Relaxed surfaces of EuTa7O19 (P6322)

Miller indices refer to the conventional cell with roughly a = 6.2 Å, c = 20.0 Å. A slab's termination, or an adsorbate's site, needn't be the most stable one. Unless it was free, the lattice is the bulk crystal's, which may come from another functional.

A (10-10) slab (4 Eu, 76 O and 28 Ta atoms), relaxed in r2SCAN with the first 40 atoms held:
108
Lattice="6.2369 0 0 0 19.9666 0 0 0 25.4642" pbc="T T F"
O 2.342 1.924 10.099
O 3.895 8.059 10.099
O 3.87 11.908 10.114
O 2.367 18.042 10.114
O 0 2.311 10.583
Eu 0 4.992 10.583
O 0 7.672 10.583
O 0 11.806 10.583
Ta 0 14.975 10.583
O 0 18.144 10.583
Ta 4.225 1.893 10.724
Ta 2.012 8.091 10.724
Ta 1.99 11.876 10.712
Ta 4.247 18.074 10.712
O 1.641 13.864 10.827
O 4.596 16.086 10.827
O 4.362 0 10.936
O 1.875 9.983 10.936
O 4.15 3.881 11.084
O 2.087 6.103 11.084
O 5.206 13.864 11.883
O 1.031 16.086 11.883
O 1.243 0 12.031
O 4.994 9.983 12.031
O 1.478 3.881 12.14
O 4.759 6.103 12.14
Ta 5.13 11.876 12.243
Ta 1.107 18.074 12.243
Ta 1.128 1.893 12.255
Ta 5.109 8.091 12.255
O 3.118 1.822 12.384
Ta 3.118 4.992 12.384
O 3.118 8.161 12.384
O 3.118 12.295 12.384
Eu 3.118 14.975 12.384
O 3.118 17.655 12.384
O 5.485 1.924 12.853
O 0.752 8.059 12.853
O 0.777 11.908 12.868
O 5.46 18.042 12.868
O 1.853 13.684 6.336
O 4.379 16.271 6.331
O 1.903 9.992 6.367
O 4.336 19.959 6.366
O 4.915 3.841 6.476
O 1.322 6.141 6.476
O 0.168 1.802 6.845
O 6.07 8.181 6.844
O 6.133 12.238 6.932
O 0.103 17.703 6.934
Ta 4.464 1.817 6.957
Ta 1.774 8.169 6.958
Ta 1.917 11.937 6.969
Eu 6.235 14.981 6.985
Ta 4.319 18.017 6.969
Ta 0.001 4.992 7.21
O 2.63 2.039 7.485
O 3.607 7.943 7.485
O 3.72 11.978 7.548
O 2.516 17.977 7.548
O 0.792 3.948 8.516
O 5.447 6.035 8.516
Ta 1.003 1.817 8.61
Ta 5.234 8.166 8.61
Ta 5.323 11.937 8.694
Ta 0.914 18.014 8.695
O 4.84 1.776 8.78
O 1.397 8.209 8.78
O 5.44 9.998 8.753
O 1.454 11.888 8.794
O 4.783 18.064 8.793
O 0.794 19.951 8.752
O 5.583 13.897 9.034
O 0.655 16.054 9.035
O 3.774 3.912 13.932
O 2.465 6.069 13.934
O 3.912 0.015 14.216
O 1.664 1.903 14.174
O 4.573 8.077 14.173
O 2.322 9.968 14.214
O 4.515 11.756 14.187
O 1.722 18.189 14.187
Ta 4.032 1.953 14.271
Ta 2.204 8.029 14.273
Ta 2.115 11.8 14.357
Ta 4.122 18.149 14.357
O 2.329 13.931 14.451
O 3.91 16.018 14.451
O 5.635 1.989 15.42
O 0.602 7.988 15.42
O 0.489 12.024 15.481
O 5.749 17.928 15.482
Ta 3.119 14.974 15.758
Ta 1.2 1.95 15.999
O 3.222 2.267 16.033
Eu 3.115 4.983 15.981
O 3.014 7.731 16.035
Ta 5.036 8.029 15.998
Ta 4.892 11.797 16.009
Ta 1.345 18.149 16.01
O 2.951 11.786 16.122
O 3.286 18.164 16.122
O 4.44 13.825 16.492
O 1.795 16.124 16.491
O 1.218 0.007 16.6
O 1.259 3.696 16.637
O 4.97 6.282 16.631
O 5.022 9.974 16.6

A (10-10) slab (4 Eu, 76 O and 28 Ta atoms), relaxed in r2SCAN with the first 34 atoms held:
108
Lattice="6.2369 0 0 0 19.9666 0 0 0 25.4642" pbc="T T F"
O 1.853 13.684 6.334
O 4.379 16.271 6.329
O 1.903 9.992 6.366
O 4.336 19.959 6.364
O 4.915 3.841 6.474
O 1.322 6.141 6.474
O 0.168 1.802 6.843
O 6.07 8.181 6.843
O 6.133 12.238 6.931
O 0.103 17.703 6.932
Ta 4.464 1.817 6.956
Ta 1.774 8.169 6.956
Ta 1.917 11.937 6.967
Eu 6.235 14.981 6.984
Ta 4.319 18.017 6.967
Ta 0.001 4.992 7.208
O 2.63 2.039 7.484
O 3.607 7.943 7.484
O 3.72 11.978 7.546
O 2.516 17.977 7.546
O 0.792 3.948 8.515
O 5.447 6.035 8.514
Ta 1.003 1.817 8.608
Ta 5.234 8.166 8.609
Ta 5.323 11.937 8.693
Ta 0.914 18.014 8.694
O 4.84 1.776 8.778
O 1.397 8.209 8.778
O 5.44 9.998 8.751
O 1.454 11.888 8.792
O 4.783 18.064 8.792
O 0.794 19.951 8.751
O 5.583 13.897 9.032
O 0.655 16.054 9.034
O 2.446 1.893 10.145
O 3.785 8.079 10.155
O 3.772 11.953 10.239
O 2.464 18.011 10.232
O 0.132 2.389 10.43
O 6.111 7.582 10.416
O 6.128 11.835 10.509
O 0.114 18.117 10.525
Ta 6.235 14.973 10.564
Eu 0.003 4.988 10.661
O 1.626 13.879 10.749
Ta 4.391 1.917 10.791
Ta 1.84 8.094 10.817
Ta 1.864 11.884 10.834
O 4.63 16.087 10.754
Ta 4.373 18.089 10.82
O 4.49 0.003 10.906
O 1.767 9.994 10.907
O 4.178 3.895 11.041
O 2.055 6.072 11.046
O 4.901 9.984 11.883
O 5.152 13.891 11.869
O 1.082 16.061 11.882
O 1.358 19.955 11.942
Ta 1.303 1.882 12.023
Ta 4.945 8.1 12.016
O 4.732 6.089 12.134
Ta 4.925 11.865 12.067
Ta 1.315 18.07 12.082
O 1.534 3.871 12.17
Eu 3.126 14.979 12.214
O 3.279 1.797 12.371
Ta 3.116 5.032 12.397
O 2.963 8.153 12.404
O 2.966 12.349 12.488
O 3.295 17.594 12.46
O 5.63 1.953 12.641
O 0.617 8.028 12.602
O 0.597 11.969 12.73
O 5.66 18.044 12.793
O 3.844 3.877 13.866
O 1.757 1.789 14.043
O 2.474 6.075 13.964
O 4.58 8.135 14.012
O 4.577 11.547 14.044
O 1.938 10.016 14.084
O 1.776 18.253 14.088
Ta 4.164 1.902 14.193
O 4.118 19.941 14.159
Ta 2.068 8.082 14.262
Ta 1.841 11.86 14.319
Ta 4.349 18.086 14.331
O 2.263 13.967 14.376
O 4.011 15.985 14.379
O 5.743 1.961 15.295
O 0.524 7.79 15.316
O 0.374 12.231 15.449
O 5.88 17.823 15.453
Ta 3.132 14.969 15.651
Ta 1.308 1.845 15.848
Ta 4.924 8.056 15.828
Ta 4.768 11.727 15.846
O 3.318 2.246 15.928
Eu 3.107 4.764 15.899
O 2.945 8.219 15.925
Ta 1.502 18.131 15.891
O 2.859 11.71 15.973
O 3.427 18.155 16.044
O 4.345 13.744 16.4
O 1.866 16.161 16.424
O 4.674 6.329 16.481
O 5.089 9.965 16.491
O 1.316 19.951 16.531
O 1.311 3.593 16.551

A (10-10) slab with H added as an adsorbate (4 Eu, 1 H, 76 O and 28 Ta atoms, net moment 0.2 μB), relaxed in r2SCAN with the first 34 atoms held:
109
Lattice="6.2369 0 0 0 19.9666 0 0 0 25.4642" pbc="T T F"
O 1.853 13.684 6.334
O 4.379 16.271 6.329
O 1.903 9.992 6.366
O 4.336 19.959 6.364
O 4.915 3.841 6.474
O 1.322 6.141 6.474
O 0.168 1.802 6.843
O 6.07 8.181 6.843
O 6.133 12.238 6.931
O 0.103 17.703 6.932
Ta 4.464 1.817 6.956
Ta 1.774 8.169 6.956
Ta 1.917 11.937 6.967
Eu 6.235 14.981 6.984
Ta 4.319 18.017 6.967
Ta 0.001 4.992 7.208
O 2.63 2.039 7.484
O 3.607 7.943 7.484
O 3.72 11.978 7.546
O 2.516 17.977 7.546
O 0.792 3.948 8.515
O 5.447 6.035 8.514
Ta 1.003 1.817 8.608
Ta 5.234 8.166 8.609
Ta 5.323 11.937 8.693
Ta 0.914 18.014 8.694
O 4.84 1.776 8.778
O 1.397 8.209 8.778
O 5.44 9.998 8.751
O 1.454 11.888 8.792
O 4.783 18.064 8.792
O 0.794 19.951 8.751
O 5.583 13.897 9.032
O 0.655 16.054 9.034
O 3.813 8.114 10.14
O 3.809 11.943 10.249
O 2.424 18.042 10.21
O 2.466 1.841 10.26
O 0.164 2.358 10.43
O 6.134 7.621 10.414
O 6.167 11.795 10.523
O 0.087 18.164 10.511
Eu 6.213 4.915 10.613
Ta 6.229 14.979 10.555
O 1.649 13.878 10.746
O 4.599 16.061 10.704
O 2.086 6.056 10.779
Ta 1.849 8.178 10.768
Ta 1.909 11.95 10.831
Ta 4.382 1.849 10.851
O 1.825 10.006 10.932
Ta 4.321 18.026 10.851
O 4.4 19.944 10.95
O 4.125 3.869 11.072
O 5.2 13.869 11.882
O 1.011 16.035 11.87
Ta 4.999 8.093 12.009
O 4.897 9.968 11.965
Ta 1.298 18.029 12.036
Ta 1.405 1.874 12.077
O 1.576 3.9 12.148
Ta 3.045 5.175 12.094
O 4.798 6.058 12.109
Ta 5.019 11.889 12.087
O 1.369 19.942 12.154
O 3.013 7.947 12.332
Eu 3.148 15.039 12.289
O 3.147 17.498 12.429
O 5.62 1.896 12.475
O 3.035 12.354 12.487
O 3.305 1.864 12.646
O 0.702 7.995 12.585
O 5.511 17.941 12.633
O 0.711 11.908 12.76
O 2.545 5.915 13.855
O 4.564 8.104 14.019
O 0.995 2.054 14.14
O 2.261 9.924 14.112
O 4.586 11.63 14.084
O 1.185 17.892 14.133
Ta 2.217 7.996 14.182
Ta 4.886 1.897 14.298
Ta 2.118 11.792 14.314
O 2.54 13.965 14.507
O 4.51 15.893 14.453
O 4.53 3.686 14.596
Ta 5.235 18.112 14.555
O 5.547 19.918 14.558
O 3.329 1.204 15.147
O 0.62 7.904 15.215
O 3.505 18.323 15.232
O 0.553 11.997 15.396
Ta 3.601 14.918 15.684
Ta 5.071 8.039 15.849
Ta 1.652 1.594 15.863
Eu 3.325 5.117 15.919
O 3.057 7.67 15.896
Ta 4.95 11.692 15.888
Ta 1.764 17.961 15.927
O 3.018 11.704 16.035
O 5.808 1.915 16.246
O 6.109 17.536 16.183
O 5.122 9.884 16.55
O 4.733 13.623 16.48
O 2.517 16.226 16.571
O 1.601 19.715 16.638
H 5.675 2.744 16.714
O 2.136 3.133 16.699
O 5.108 6.388 16.669

A (10-10) slab with H added as an adsorbate (4 Eu, 1 H, 76 O and 28 Ta atoms, net moment 0.2 μB), relaxed in r2SCAN with the first 34 atoms held:
109
Lattice="6.2369 0 0 0 19.9666 0 0 0 25.4642" pbc="T T F"
O 1.853 13.684 6.334
O 4.379 16.271 6.329
O 1.903 9.992 6.366
O 4.336 19.959 6.364
O 4.915 3.841 6.474
O 1.322 6.141 6.474
O 0.168 1.802 6.843
O 6.07 8.181 6.843
O 6.133 12.238 6.931
O 0.103 17.703 6.932
Ta 4.464 1.817 6.956
Ta 1.774 8.169 6.956
Ta 1.917 11.937 6.967
Eu 6.235 14.981 6.984
Ta 4.319 18.017 6.967
Ta 0.001 4.992 7.208
O 2.63 2.039 7.484
O 3.607 7.943 7.484
O 3.72 11.978 7.546
O 2.516 17.977 7.546
O 0.792 3.948 8.515
O 5.447 6.035 8.514
Ta 1.003 1.817 8.608
Ta 5.234 8.166 8.609
Ta 5.323 11.937 8.693
Ta 0.914 18.014 8.694
O 4.84 1.776 8.778
O 1.397 8.209 8.778
O 5.44 9.998 8.751
O 1.454 11.888 8.792
O 4.783 18.064 8.792
O 0.794 19.951 8.751
O 5.583 13.897 9.032
O 0.655 16.054 9.034
O 2.42 1.882 10.15
O 3.766 8.145 10.214
O 3.806 11.888 10.23
O 2.436 17.997 10.255
O 0.097 2.38 10.434
O 6.082 7.639 10.422
O 6.14 11.807 10.502
Ta 0.004 14.986 10.549
O 0.083 18.116 10.524
Eu 6.218 4.997 10.646
O 1.643 13.878 10.698
O 4.603 16.069 10.734
Ta 4.362 1.87 10.795
Ta 1.845 8.122 10.844
Ta 1.903 11.914 10.839
Ta 4.343 18.05 10.831
O 4.444 19.947 10.902
O 1.764 10.011 10.957
O 4.101 3.879 11.064
O 2.066 6.112 11.081
O 5.214 13.902 11.876
O 1.044 16.049 11.891
Ta 1.24 1.866 12.03
Ta 4.858 8.09 12.031
Ta 4.93 11.923 12.019
O 1.296 19.942 11.963
O 4.677 6.092 12.112
Ta 1.241 18.047 12.088
O 1.495 3.864 12.157
O 5.053 10.008 12.181
Eu 3.115 14.939 12.212
Ta 3.095 4.976 12.347
O 3.218 1.765 12.375
O 0.639 7.966 12.531
O 2.957 8.232 12.544
O 3.081 12.389 12.473
O 3.225 17.552 12.486
O 5.552 1.936 12.627
O 0.72 12.069 12.618
O 5.552 18.001 12.77
H 0.211 9.908 13.457
O 3.78 3.887 13.89
O 1.678 1.837 14.049
O 2.254 6.06 14.015
O 4.981 7.875 13.995
O 5.121 11.926 14.132
O 1.672 18.267 14.093
Ta 4.047 1.896 14.198
O 0.856 9.963 14.192
O 4.009 19.901 14.187
Ta 1.623 7.884 14.285
Ta 4.175 18.063 14.32
Ta 1.14 11.958 14.504
O 1.759 13.92 14.478
O 3.743 15.846 14.467
O 5.633 1.891 15.264
O 2.964 8.654 15.275
O 2.766 11.46 15.268
O 5.736 17.781 15.414
Ta 2.74 14.915 15.691
O 0.503 7.655 15.805
Ta 4.794 8.117 15.804
Ta 1.185 1.826 15.87
O 3.203 2.214 15.931
Eu 2.939 4.698 15.923
Ta 4.559 11.79 15.904
Ta 1.333 18.137 15.891
O 3.261 18.049 16.045
O 0.223 12.286 16.147
O 4.829 10.033 16.53
O 3.809 13.565 16.532
O 1.583 16.151 16.484
O 1.12 3.494 16.65
O 4.187 6.589 16.586
O 1.175 19.922 16.562

A (10-10) slab with H added as an adsorbate (4 Eu, 1 H, 76 O and 28 Ta atoms, net moment 0.3 μB), relaxed in r2SCAN with the first 34 atoms held:
109
Lattice="6.2369 0 0 0 19.9666 0 0 0 25.4642" pbc="T T F"
O 1.853 13.684 6.334
O 4.379 16.271 6.329
O 1.903 9.992 6.366
O 4.336 19.959 6.364
O 4.915 3.841 6.474
O 1.322 6.141 6.474
O 0.168 1.802 6.843
O 6.07 8.181 6.843
O 6.133 12.238 6.931
O 0.103 17.703 6.932
Ta 4.464 1.817 6.956
Ta 1.774 8.169 6.956
Ta 1.917 11.937 6.967
Eu 6.235 14.981 6.984
Ta 4.319 18.017 6.967
Ta 0.001 4.992 7.208
O 2.63 2.039 7.484
O 3.607 7.943 7.484
O 3.72 11.978 7.546
O 2.516 17.977 7.546
O 0.792 3.948 8.515
O 5.447 6.035 8.514
Ta 1.003 1.817 8.608
Ta 5.234 8.166 8.609
Ta 5.323 11.937 8.693
Ta 0.914 18.014 8.694
O 4.84 1.776 8.778
O 1.397 8.209 8.778
O 5.44 9.998 8.751
O 1.454 11.888 8.792
O 4.783 18.064 8.792
O 0.794 19.951 8.751
O 5.583 13.897 9.032
O 0.655 16.054 9.034
O 2.446 1.9 10.153
O 3.789 8.088 10.17
O 3.787 11.929 10.202
O 2.465 18.03 10.243
O 0.122 2.35 10.462
O 6.109 7.609 10.458
O 6.128 11.825 10.533
O 0.115 18.162 10.524
Ta 0.004 14.963 10.559
Eu 6.229 5.012 10.688
O 4.643 16.103 10.731
Ta 4.372 1.898 10.78
Ta 1.858 8.072 10.811
Ta 1.879 11.859 10.762
O 1.609 13.85 10.76
Ta 4.376 18.074 10.821
O 4.486 0.011 10.936
O 1.731 9.984 10.904
O 4.177 3.878 11.135
O 2.075 6.101 11.13
O 1.064 16.078 11.84
O 5.155 13.889 11.865
O 4.893 10.011 12
O 1.342 19.96 12.011
Ta 1.289 1.876 12.054
Ta 4.941 8.111 12.066
Ta 4.923 11.896 12.074
Ta 1.309 18.051 12.078
O 1.515 3.861 12.203
O 4.688 6.125 12.224
Eu 3.116 15.02 12.211
O 3.267 1.791 12.384
O 2.954 8.266 12.405
O 2.945 12.294 12.408
Ta 3.112 4.968 12.477
O 3.283 17.565 12.461
O 5.625 1.938 12.723
O 0.611 8.068 12.687
O 0.563 11.921 12.847
O 5.639 17.979 12.776
O 2.4 6.152 13.92
O 3.741 3.849 14.039
O 1.814 1.825 14.112
O 4.471 8.173 14.079
O 4.435 11.868 14.107
O 2.139 14.057 14.141
O 1.713 18.17 14.087
O 4.235 19.87 14.075
Ta 4.165 1.809 14.171
Ta 2.087 8.179 14.235
Ta 1.927 11.971 14.241
O 2.278 10.126 14.313
Ta 4.363 17.96 14.33
O 3.916 15.926 14.445
O 0.488 8.29 15.317
O 5.693 2.071 15.355
O 0.401 12.08 15.468
O 5.848 17.635 15.453
Ta 3.084 14.728 15.657
Ta 1.249 1.784 15.881
Ta 4.921 8.264 15.897
Ta 4.822 12 15.894
Ta 1.476 18.035 15.889
Eu 3.147 5.316 15.95
O 2.895 7.805 15.956
O 2.818 12.551 15.974
O 3.386 18.291 16.014
O 3.339 1.37 16.068
H 3.563 0.451 16.289
O 4.7 13.958 16.41
O 1.986 16.059 16.43
O 4.745 10.18 16.544
O 1.117 19.819 16.511
O 1.712 3.409 16.572
O 4.994 6.581 16.651

A (10-10) slab with H added as an adsorbate (4 Eu, 1 H, 76 O and 28 Ta atoms, net moment 0.3 μB), relaxed in r2SCAN with the first 34 atoms held:
109
Lattice="6.2369 0 0 0 19.9666 0 0 0 25.4642" pbc="T T F"
O 1.853 13.684 6.334
O 4.379 16.271 6.329
O 1.903 9.992 6.366
O 4.336 19.959 6.364
O 4.915 3.841 6.474
O 1.322 6.141 6.474
O 0.168 1.802 6.843
O 6.07 8.181 6.843
O 6.133 12.238 6.931
O 0.103 17.703 6.932
Ta 4.464 1.817 6.956
Ta 1.774 8.169 6.956
Ta 1.917 11.937 6.967
Eu 6.235 14.981 6.984
Ta 4.319 18.017 6.967
Ta 0.001 4.992 7.208
O 2.63 2.039 7.484
O 3.607 7.943 7.484
O 3.72 11.978 7.546
O 2.516 17.977 7.546
O 0.792 3.948 8.515
O 5.447 6.035 8.514
Ta 1.003 1.817 8.608
Ta 5.234 8.166 8.609
Ta 5.323 11.937 8.693
Ta 0.914 18.014 8.694
O 4.84 1.776 8.778
O 1.397 8.209 8.778
O 5.44 9.998 8.751
O 1.454 11.888 8.792
O 4.783 18.064 8.792
O 0.794 19.951 8.751
O 5.583 13.897 9.032
O 0.655 16.054 9.034
O 2.427 1.88 10.161
O 3.778 8.102 10.204
O 3.821 11.929 10.216
O 2.446 17.996 10.241
O 6.09 7.621 10.407
O 0.095 2.351 10.451
O 6.16 11.815 10.495
O 0.087 18.121 10.525
Ta 0.005 14.972 10.553
Eu 6.2 4.992 10.654
O 1.659 13.887 10.705
Ta 4.34 1.909 10.805
Ta 1.869 8.131 10.827
Ta 1.926 11.919 10.836
O 4.626 16.089 10.769
Ta 4.347 18.071 10.82
O 4.448 0.002 10.95
O 1.806 10.007 10.917
O 2.066 6.079 11.031
O 4.114 3.862 11.083
O 5.229 13.902 11.877
O 1.067 16.059 11.889
O 1.312 19.935 11.913
Ta 1.263 1.851 12.019
Ta 4.896 8.102 12.026
O 4.985 9.996 12.045
Ta 4.97 11.895 12.03
O 4.686 6.08 12.14
Ta 1.258 18.036 12.08
O 1.504 3.832 12.196
Eu 3.131 14.914 12.237
O 3.218 1.789 12.44
Ta 3.045 5.067 12.372
O 0.68 7.955 12.471
O 3.114 12.361 12.478
O 3.251 17.608 12.484
O 2.99 8.212 12.553
O 0.761 12.047 12.594
O 5.575 1.97 12.696
O 5.586 18.037 12.803
O 3.787 3.905 13.906
O 2.242 6.063 13.931
O 1.517 1.551 14.047
O 5.136 7.952 14.005
O 5.18 11.848 14.114
O 1.708 18.237 14.096
Ta 4.185 1.971 14.2
O 4.107 0.008 14.275
Ta 1.559 8.056 14.276
O 1.001 9.931 14.323
Ta 4.209 18.103 14.317
O 1.886 13.894 14.448
Ta 1.206 11.788 14.47
O 3.793 15.888 14.459
O 3.042 8.496 15.296
O 2.88 11.467 15.29
O 5.654 2.134 15.425
O 5.757 17.776 15.423
Ta 2.826 14.875 15.66
Ta 1.245 1.7 15.826
Eu 2.915 4.901 15.819
O 0.583 7.566 15.84
Ta 4.875 8.102 15.822
O 3.1 2.315 15.897
Ta 4.649 11.761 15.896
Ta 1.368 18.053 15.88
O 0.317 12.243 16.106
O 3.29 18.107 16.051
O 4.912 9.98 16.543
O 3.939 13.567 16.501
O 1.638 16.127 16.451
O 1.166 19.894 16.541
O 4.321 6.517 16.596
O 1.125 3.514 16.806
H 0.219 3.812 16.937

A (10-10) slab (4 Eu, 76 O and 28 Ta atoms), relaxed in r2SCAN with the first 34 atoms held:
108
Lattice="6.2369 0 0 0 19.9666 0 0 0 25.4642" pbc="T T F"
O 1.853 13.684 6.334
O 4.379 16.271 6.329
O 1.903 9.992 6.366
O 4.336 19.959 6.364
O 4.915 3.841 6.474
O 1.322 6.141 6.474
O 0.168 1.802 6.843
O 6.07 8.181 6.843
O 6.133 12.238 6.931
O 0.103 17.703 6.932
Ta 4.464 1.817 6.956
Ta 1.774 8.169 6.956
Ta 1.917 11.937 6.967
Eu 6.235 14.981 6.984
Ta 4.319 18.017 6.967
Ta 0.001 4.992 7.208
O 2.63 2.039 7.484
O 3.607 7.943 7.484
O 3.72 11.978 7.546
O 2.516 17.977 7.546
O 0.792 3.948 8.515
O 5.447 6.035 8.514
Ta 1.003 1.817 8.608
Ta 5.234 8.166 8.609
Ta 5.323 11.937 8.693
Ta 0.914 18.014 8.694
O 4.84 1.776 8.778
O 1.397 8.209 8.778
O 5.44 9.998 8.751
O 1.454 11.888 8.792
O 4.783 18.064 8.792
O 0.794 19.951 8.751
O 5.583 13.897 9.032
O 0.655 16.054 9.034
O 2.415 1.881 10.144
O 3.77 8.101 10.197
O 3.816 11.915 10.208
O 2.435 18.004 10.248
O 0.096 2.39 10.435
O 6.081 7.616 10.408
O 6.155 11.821 10.498
O 0.085 18.108 10.521
Ta 6.233 14.985 10.557
Eu 6.192 4.986 10.658
O 1.653 13.888 10.698
O 4.602 16.07 10.746
Ta 4.35 1.925 10.795
Ta 1.86 8.123 10.835
Ta 1.922 11.917 10.843
Ta 4.345 18.082 10.836
O 1.801 10.008 10.925
O 4.444 19.962 10.91
O 2.034 6.078 11.033
O 4.12 3.88 11.064
O 5.214 13.911 11.881
O 1.067 16.041 11.893
Ta 1.24 1.87 12.025
Ta 4.874 8.097 12.024
Ta 4.958 11.895 12.031
O 1.298 19.943 11.958
O 4.681 6.067 12.127
O 4.946 9.996 12.051
Ta 1.246 18.049 12.085
O 1.497 3.859 12.153
Eu 3.121 14.924 12.215
O 3.215 1.773 12.377
Ta 3.025 5.079 12.418
O 0.656 7.961 12.477
O 2.972 8.173 12.541
O 3.109 12.414 12.452
O 3.23 17.56 12.475
O 5.559 1.947 12.647
O 0.745 12.031 12.604
O 5.558 18.007 12.766
O 3.75 3.885 13.897
O 1.672 1.789 14.049
O 2.204 6.041 13.966
O 5.105 7.921 14.006
O 5.132 11.86 14.117
O 1.684 18.236 14.089
Ta 4.054 1.903 14.193
O 4.006 19.908 14.19
Ta 1.471 8.031 14.311
O 0.916 9.913 14.34
Ta 4.171 18.058 14.319
O 3.739 15.842 14.431
Ta 1.128 11.767 14.497
O 1.795 13.875 14.468
O 5.633 1.888 15.287
O 2.976 8.521 15.26
O 2.819 11.447 15.259
O 5.737 17.785 15.405
Ta 2.751 14.867 15.659
Ta 4.784 8.078 15.82
Ta 1.191 1.796 15.854
O 3.195 2.246 15.933
Eu 2.859 4.739 15.872
O 0.503 7.585 15.88
Ta 4.577 11.748 15.902
Ta 1.337 18.097 15.887
O 3.27 18.055 16.041
O 0.241 12.208 16.139
O 1.592 16.135 16.447
O 4.184 6.495 16.547
O 4.818 9.964 16.542
O 3.852 13.542 16.505
O 1.188 19.908 16.546
O 1.129 3.524 16.581
